Relaxed structures from a DFT study of CH3N adsorbed on Si-terminated PtSi(011) (axes b < a < c)

They can include metastable forms and reference structures, such as a clean host or a free molecule. Learned potentials proposed many of the starting structures, and made any amorphous part.

A slab (CH3NPt48Si48), relaxed in rev-vdW-DF2 with the first 48 atoms held:
101
Lattice="13.2958 0 0 -5.9615 11.8844 0 0 0 25" pbc="T T F"
Si 6.135 1.099 6
Si 12.101 1.52 6
Si 1.321 4.07 6
Si 7.286 4.491 6
Si -3.494 7.041 6
Si 2.472 7.462 6
Si 4.988 10.012 6
Si -2.342 10.433 6
Pt 3.877 0.831 6.859
Pt 8.06 2.352 6.859
Pt -0.938 3.802 6.859
Pt 3.245 5.323 6.859
Pt 7.544 6.773 6.859
Pt -1.569 8.294 6.859
Pt 2.729 9.744 6.859
Pt 6.912 11.265 6.859
Pt 10.164 0.376 7.21
Pt 1.167 1.826 7.21
Pt 5.35 3.347 7.21
Pt 9.648 4.797 7.21
Pt 0.535 6.318 7.21
Pt 4.834 7.768 7.21
Pt -4.279 9.289 7.21
Pt 0.019 10.739 7.21
Si 7.906 0.108 8.069
Si 10.422 2.658 8.069
Si 3.091 3.079 8.069
Si 5.607 5.629 8.069
Si -1.723 6.051 8.069
Si 0.793 8.601 8.069
Si 6.758 9.022 8.069
Si -4.021 11.572 8.069
Si 4.608 0.151 9.099
Si 7.124 2.701 9.099
Si -0.206 3.122 9.099
Si 2.31 5.672 9.099
Si 8.275 6.093 9.099
Si -2.505 8.643 9.099
Si 3.461 9.065 9.099
Si 5.977 11.615 9.099
Pt 0.567 0.984 9.958
Pt 4.866 2.433 9.958
Pt 9.049 3.955 9.958
Pt 0.051 5.405 9.958
Pt 4.234 6.926 9.958
Pt 8.533 8.376 9.958
Pt -0.58 9.897 9.958
Pt 3.719 11.347 9.958
Pt 6.371 4.955 10.25
Pt 5.81 9.387 10.229
Pt 6.953 0.46 10.26
Pt 11.176 1.969 10.266
Pt 2.13 3.438 10.265
Pt -2.67 6.413 10.266
Pt 1.555 7.908 10.254
Pt -3.27 10.875 10.262
Si 2.841 1.282 11.115
Si 8.944 1.639 11.118
Si -1.966 4.268 11.126
Si 4.098 4.676 11.068
Si -0.671 7.58 11.113
Si 1.7 10.198 11.115
Si 7.793 10.549 11.121
Si 6.462 7.249 11.155
Si -0.431 1.226 12.286
Si 5.558 1.571 12.262
Si 8.058 4.194 12.266
Si 0.712 4.596 12.283
Si 9.192 7.56 12.304
Si -1.588 10.112 12.293
Si 4.379 10.598 12.287
Si 3.34 7.141 12.453
Pt 5.687 3.915 12.863
Pt 10.042 5.375 13.046
Pt 0.935 6.911 13.026
Pt 5.235 8.47 12.96
Pt -3.913 9.868 13.05
Pt 10.54 0.999 13.06
Pt 1.552 2.392 13.061
Pt 3 4.877 13.149
Pt 0.395 11.31 13.051
Pt 3.582 0.408 13.232
Pt 7.838 1.893 13.197
Pt -1.218 3.395 13.21
Pt 7.25 6.372 13.172
Pt -1.787 7.817 13.186
Pt 2.429 9.336 13.194
Pt 6.709 10.863 13.207
Si 3.81 2.711 14.025
Si 7.393 8.63 14.085
Si 1.296 0.161 14.174
Si 9.774 3.151 14.162
Si -0.976 5.685 14.166
Si 0.162 9.039 14.165
Si 2.671 11.621 14.161
Si 4.928 4.934 14.955
N 4.298 3.364 15.566
C 4.067 2.885 16.919
H 3.025 2.55 17.049
H 4.73 2.034 17.151
H 4.27 3.688 17.644

A slab (CH3NPt48Si48), relaxed in rev-vdW-DF2 with the first 48 atoms held:
101
Lattice="13.2958 0 0 -5.9615 11.8844 0 0 0 25" pbc="T T F"
Si 6.135 1.099 6
Si 12.101 1.52 6
Si 1.321 4.07 6
Si 7.286 4.491 6
Si -3.494 7.041 6
Si 2.472 7.462 6
Si 4.988 10.012 6
Si -2.342 10.433 6
Pt 3.877 0.831 6.859
Pt 8.06 2.352 6.859
Pt -0.938 3.802 6.859
Pt 3.245 5.323 6.859
Pt 7.544 6.773 6.859
Pt -1.569 8.294 6.859
Pt 2.729 9.744 6.859
Pt 6.912 11.265 6.859
Pt 10.164 0.376 7.21
Pt 1.167 1.826 7.21
Pt 5.35 3.347 7.21
Pt 9.648 4.797 7.21
Pt 0.535 6.318 7.21
Pt 4.834 7.768 7.21
Pt -4.279 9.289 7.21
Pt 0.019 10.739 7.21
Si 7.906 0.108 8.069
Si 10.422 2.658 8.069
Si 3.091 3.079 8.069
Si 5.607 5.629 8.069
Si -1.723 6.051 8.069
Si 0.793 8.601 8.069
Si 6.758 9.022 8.069
Si -4.021 11.572 8.069
Si 4.608 0.151 9.099
Si 7.124 2.701 9.099
Si -0.206 3.122 9.099
Si 2.31 5.672 9.099
Si 8.275 6.093 9.099
Si -2.505 8.643 9.099
Si 3.461 9.065 9.099
Si 5.977 11.615 9.099
Pt 0.567 0.984 9.958
Pt 4.866 2.433 9.958
Pt 9.049 3.955 9.958
Pt 0.051 5.405 9.958
Pt 4.234 6.926 9.958
Pt 8.533 8.376 9.958
Pt -0.58 9.897 9.958
Pt 3.719 11.347 9.958
Pt 1.544 7.902 10.235
Pt 6.934 0.488 10.258
Pt 11.176 1.963 10.283
Pt 2.141 3.44 10.265
Pt 6.359 4.934 10.264
Pt -2.669 6.41 10.259
Pt 5.813 9.384 10.256
Pt -3.258 10.88 10.254
Si 2.852 1.288 11.114
Si 8.939 1.655 11.105
Si -1.964 4.269 11.131
Si 4.132 4.606 11.118
Si 6.513 7.235 11.115
Si -0.679 7.61 11.14
Si 1.671 10.213 11.075
Si 7.809 10.553 11.119
Si -0.432 1.224 12.296
Si 5.552 1.639 12.276
Si 8.05 4.204 12.271
Si 0.738 4.59 12.29
Si 3.227 7.127 12.282
Si 9.175 7.577 12.28
Si 4.418 10.556 12.265
Si -1.505 10.066 12.423
Pt 1.565 2.404 13.035
Pt 5.733 3.933 13.045
Pt 10.009 5.368 13.048
Pt 0.871 6.878 12.953
Pt 5.213 8.353 13.023
Pt -3.909 9.905 13.034
Pt 0.427 11.348 13.03
Pt 10.543 0.967 13.115
Pt -1.882 7.817 13.124
Pt 2.457 9.319 13.079
Pt 3.608 0.411 13.184
Pt 7.861 1.949 13.201
Pt -1.225 3.394 13.217
Pt 3.042 4.842 13.205
Pt 7.236 6.36 13.202
Pt 6.689 10.814 13.197
Si 2.658 11.659 14.03
Si -0.993 5.759 14.057
Si 7.478 8.658 14.144
Si 1.326 0.153 14.16
Si 3.836 2.688 14.169
Si 9.779 3.158 14.167
Si 4.958 6.1 14.155
Si 0.902 9.877 15.035
N 2.335 10.855 15.541
H 4.152 10.435 16.541
C 3.125 10.771 16.761
H 3.187 11.753 17.256
H 2.665 10.054 17.458

A slab (CH3NPt48Si48), relaxed in rev-vdW-DF2 with the first 48 atoms held:
101
Lattice="13.2958 0 0 -5.9615 11.8844 0 0 0 25" pbc="T T F"
Si 6.135 1.099 6
Si 12.101 1.52 6
Si 1.321 4.07 6
Si 7.286 4.491 6
Si -3.494 7.041 6
Si 2.472 7.462 6
Si 4.988 10.012 6
Si -2.342 10.433 6
Pt 3.877 0.831 6.859
Pt 8.06 2.352 6.859
Pt -0.938 3.802 6.859
Pt 3.245 5.323 6.859
Pt 7.544 6.773 6.859
Pt -1.569 8.294 6.859
Pt 2.729 9.744 6.859
Pt 6.912 11.265 6.859
Pt 10.164 0.376 7.21
Pt 1.167 1.826 7.21
Pt 5.35 3.347 7.21
Pt 9.648 4.797 7.21
Pt 0.535 6.318 7.21
Pt 4.834 7.768 7.21
Pt -4.279 9.289 7.21
Pt 0.019 10.739 7.21
Si 7.906 0.108 8.069
Si 10.422 2.658 8.069
Si 3.091 3.079 8.069
Si 5.607 5.629 8.069
Si -1.723 6.051 8.069
Si 0.793 8.601 8.069
Si 6.758 9.022 8.069
Si -4.021 11.572 8.069
Si 4.608 0.151 9.099
Si 7.124 2.701 9.099
Si -0.206 3.122 9.099
Si 2.31 5.672 9.099
Si 8.275 6.093 9.099
Si -2.505 8.643 9.099
Si 3.461 9.065 9.099
Si 5.977 11.615 9.099
Pt 0.567 0.984 9.958
Pt 4.866 2.433 9.958
Pt 9.049 3.955 9.958
Pt 0.051 5.405 9.958
Pt 4.234 6.926 9.958
Pt 8.533 8.376 9.958
Pt -0.58 9.897 9.958
Pt 3.719 11.347 9.958
Pt -3.271 10.873 10.235
Pt 6.961 0.471 10.256
Pt 11.185 1.967 10.254
Pt 2.119 3.459 10.258
Pt 6.362 4.934 10.283
Pt -2.674 6.411 10.265
Pt 1.545 7.906 10.264
Pt 5.813 9.381 10.259
Si 2.817 1.3 11.075
Si 8.956 1.64 11.119
Si -1.962 4.259 11.114
Si 4.125 4.626 11.105
Si 6.518 7.24 11.131
Si -0.683 7.577 11.118
Si 1.699 10.206 11.115
Si 7.803 10.581 11.14
Si 5.566 1.643 12.265
Si 8.049 4.195 12.295
Si 0.738 4.61 12.276
Si 3.235 7.176 12.271
Si 9.22 7.561 12.29
Si -1.587 10.098 12.282
Si 4.361 10.548 12.28
Si -0.357 1.153 12.423
Pt 10.534 0.991 13.034
Pt 1.574 2.434 13.031
Pt 10.046 5.376 13.036
Pt 0.919 6.904 13.045
Pt 5.195 8.34 13.049
Pt -3.943 9.849 12.954
Pt 0.399 11.325 13.023
Pt 3.604 0.405 13.079
Pt 5.729 3.938 13.115
Pt 6.599 10.788 13.124
Pt 7.837 1.901 13.197
Pt -1.206 3.382 13.184
Pt 3.046 4.92 13.201
Pt 7.256 6.365 13.217
Pt -1.773 7.813 13.205
Pt 2.422 9.332 13.202
Si 3.806 2.746 14.03
Si 7.488 8.73 14.058
Si 2.664 11.629 14.144
Si 9.807 3.124 14.16
Si -0.978 5.659 14.169
Si 4.965 6.129 14.167
Si 0.144 9.072 14.155
Si 2.05 0.965 15.036
N 3.484 1.943 15.542
H 5.295 1.505 16.544
C 4.273 1.86 16.762
H 4.351 2.847 17.245
H 3.802 1.159 17.467

A slab (CH3NPt48Si48), relaxed in rev-vdW-DF2 with the first 48 atoms held:
101
Lattice="13.2958 0 0 -5.9615 11.8844 0 0 0 25" pbc="T T F"
Si 6.135 1.099 6
Si 12.101 1.52 6
Si 1.321 4.07 6
Si 7.286 4.491 6
Si -3.494 7.041 6
Si 2.472 7.462 6
Si 4.988 10.012 6
Si -2.342 10.433 6
Pt 3.877 0.831 6.859
Pt 8.06 2.352 6.859
Pt -0.938 3.802 6.859
Pt 3.245 5.323 6.859
Pt 7.544 6.773 6.859
Pt -1.569 8.294 6.859
Pt 2.729 9.744 6.859
Pt 6.912 11.265 6.859
Pt 10.164 0.376 7.21
Pt 1.167 1.826 7.21
Pt 5.35 3.347 7.21
Pt 9.648 4.797 7.21
Pt 0.535 6.318 7.21
Pt 4.834 7.768 7.21
Pt -4.279 9.289 7.21
Pt 0.019 10.739 7.21
Si 7.906 0.108 8.069
Si 10.422 2.658 8.069
Si 3.091 3.079 8.069
Si 5.607 5.629 8.069
Si -1.723 6.051 8.069
Si 0.793 8.601 8.069
Si 6.758 9.022 8.069
Si -4.021 11.572 8.069
Si 4.608 0.151 9.099
Si 7.124 2.701 9.099
Si -0.206 3.122 9.099
Si 2.31 5.672 9.099
Si 8.275 6.093 9.099
Si -2.505 8.643 9.099
Si 3.461 9.065 9.099
Si 5.977 11.615 9.099
Pt 0.567 0.984 9.958
Pt 4.866 2.433 9.958
Pt 9.049 3.955 9.958
Pt 0.051 5.405 9.958
Pt 4.234 6.926 9.958
Pt 8.533 8.376 9.958
Pt -0.58 9.897 9.958
Pt 3.719 11.347 9.958
Pt 2.132 3.436 10.239
Pt 1.542 7.9 10.229
Pt 5.808 9.385 10.232
Pt 6.959 0.452 10.259
Pt 11.172 1.973 10.267
Pt 6.348 4.93 10.285
Pt -2.679 6.417 10.261
Pt -3.274 10.886 10.264
Si 2.847 1.308 11.101
Si 8.932 1.635 11.112
Si -1.975 4.277 11.111
Si 4.072 4.714 11.089
Si 6.467 7.227 11.13
Si -0.669 7.587 11.113
Si 1.692 10.161 11.143
Si 7.779 10.559 11.111
Si -0.473 1.245 12.274
Si 5.493 1.64 12.268
Si 8.026 4.188 12.258
Si 0.701 4.661 12.295
Si 9.163 7.59 12.288
Si -1.634 10.137 12.262
Si 4.307 10.553 12.284
Pt 5.152 8.381 12.879
Pt 10.496 0.982 13.045
Pt 1.507 2.438 12.999
Pt 9.991 5.395 13.034
Pt -3.965 9.9 13.027
Pt 0.34 11.349 13.005
Pt 5.716 3.898 13.103
Pt 3.533 0.422 13.183
Pt 7.816 1.908 13.192
Pt -1.267 3.413 13.196
Pt 3.01 4.854 13.168
Pt 7.247 6.367 13.248
Pt 0.878 6.926 13.181
Pt -1.827 7.843 13.163
Pt 6.643 10.859 13.179
Pt 2.34 9.387 13.339
Si 3.141 7.242 13.929
Si 7.343 8.685 14.086
Si 1.262 0.188 14.158
Si 3.757 2.704 14.151
Si 9.746 3.151 14.178
Si -1.043 5.7 14.15
Si 5.113 5.946 14.194
Si -0.004 9.173 14.229
Si 2.624 11.658 14.157
N 4.027 6.667 15.374
H 4.891 8.361 16.357
C 4.354 7.421 16.584
H 3.428 7.674 17.12
H 4.984 6.812 17.248

A slab (CH3NPt48Si48), relaxed in rev-vdW-DF2 with the first 48 atoms held:
101
Lattice="13.2958 0 0 -5.9615 11.8844 0 0 0 25" pbc="T T F"
Si 6.135 1.099 6
Si 12.101 1.52 6
Si 1.321 4.07 6
Si 7.286 4.491 6
Si -3.494 7.041 6
Si 2.472 7.462 6
Si 4.988 10.012 6
Si -2.342 10.433 6
Pt 3.877 0.831 6.859
Pt 8.06 2.352 6.859
Pt -0.938 3.802 6.859
Pt 3.245 5.323 6.859
Pt 7.544 6.773 6.859
Pt -1.569 8.294 6.859
Pt 2.729 9.744 6.859
Pt 6.912 11.265 6.859
Pt 10.164 0.376 7.21
Pt 1.167 1.826 7.21
Pt 5.35 3.347 7.21
Pt 9.648 4.797 7.21
Pt 0.535 6.318 7.21
Pt 4.834 7.768 7.21
Pt -4.279 9.289 7.21
Pt 0.019 10.739 7.21
Si 7.906 0.108 8.069
Si 10.422 2.658 8.069
Si 3.091 3.079 8.069
Si 5.607 5.629 8.069
Si -1.723 6.051 8.069
Si 0.793 8.601 8.069
Si 6.758 9.022 8.069
Si -4.021 11.572 8.069
Si 4.608 0.151 9.099
Si 7.124 2.701 9.099
Si -0.206 3.122 9.099
Si 2.31 5.672 9.099
Si 8.275 6.093 9.099
Si -2.505 8.643 9.099
Si 3.461 9.065 9.099
Si 5.977 11.615 9.099
Pt 0.567 0.984 9.958
Pt 4.866 2.433 9.958
Pt 9.049 3.955 9.958
Pt 0.051 5.405 9.958
Pt 4.234 6.926 9.958
Pt 8.533 8.376 9.958
Pt -0.58 9.897 9.958
Pt 3.719 11.347 9.958
Pt 6.95 0.475 10.264
Pt 11.174 1.97 10.266
Pt 2.132 3.434 10.251
Pt 6.363 4.939 10.267
Pt -2.677 6.415 10.264
Pt 1.544 7.914 10.262
Pt 5.802 9.387 10.265
Pt -3.268 10.882 10.262
Si 2.844 1.298 11.125
Si 8.941 1.64 11.121
Si -1.973 4.273 11.118
Si 4.119 4.613 11.089
Si 6.519 7.248 11.108
Si -0.687 7.584 11.118
Si 1.693 10.216 11.12
Si 7.797 10.558 11.119
Si -0.448 1.232 12.286
Si 5.522 1.644 12.293
Si 8.034 4.197 12.283
Si 0.701 4.622 12.288
Si 3.218 7.18 12.293
Si 9.207 7.607 12.287
Si -1.584 10.147 12.293
Si 4.377 10.563 12.296
Pt 10.522 0.991 13.046
Pt 1.526 2.431 13.038
Pt 5.691 3.956 13.035
Pt 10.01 5.404 13.041
Pt 0.892 6.935 13.047
Pt 5.207 8.362 13.043
Pt 0.393 11.35 13.044
Pt 3.005 4.888 13.144
Pt -3.907 9.916 13.054
Pt 3.567 0.434 13.213
Pt 7.826 1.916 13.199
Pt -1.253 3.404 13.203
Pt 7.259 6.384 13.186
Pt -1.799 7.85 13.195
Pt 2.419 9.349 13.202
Pt 6.676 10.829 13.188
Si 3.801 2.745 14.107
Si 7.476 8.67 14.116
Si 1.284 0.178 14.176
Si 9.761 3.153 14.165
Si -1.014 5.695 14.153
Si 5.001 6.126 14.178
Si 0.143 9.087 14.176
Si 2.66 11.641 14.16
N 4.851 6.207 15.794
H 4.098 4.367 16.545
C 4.258 5.436 16.826
H 3.264 5.838 17.105
H 4.881 5.457 17.737
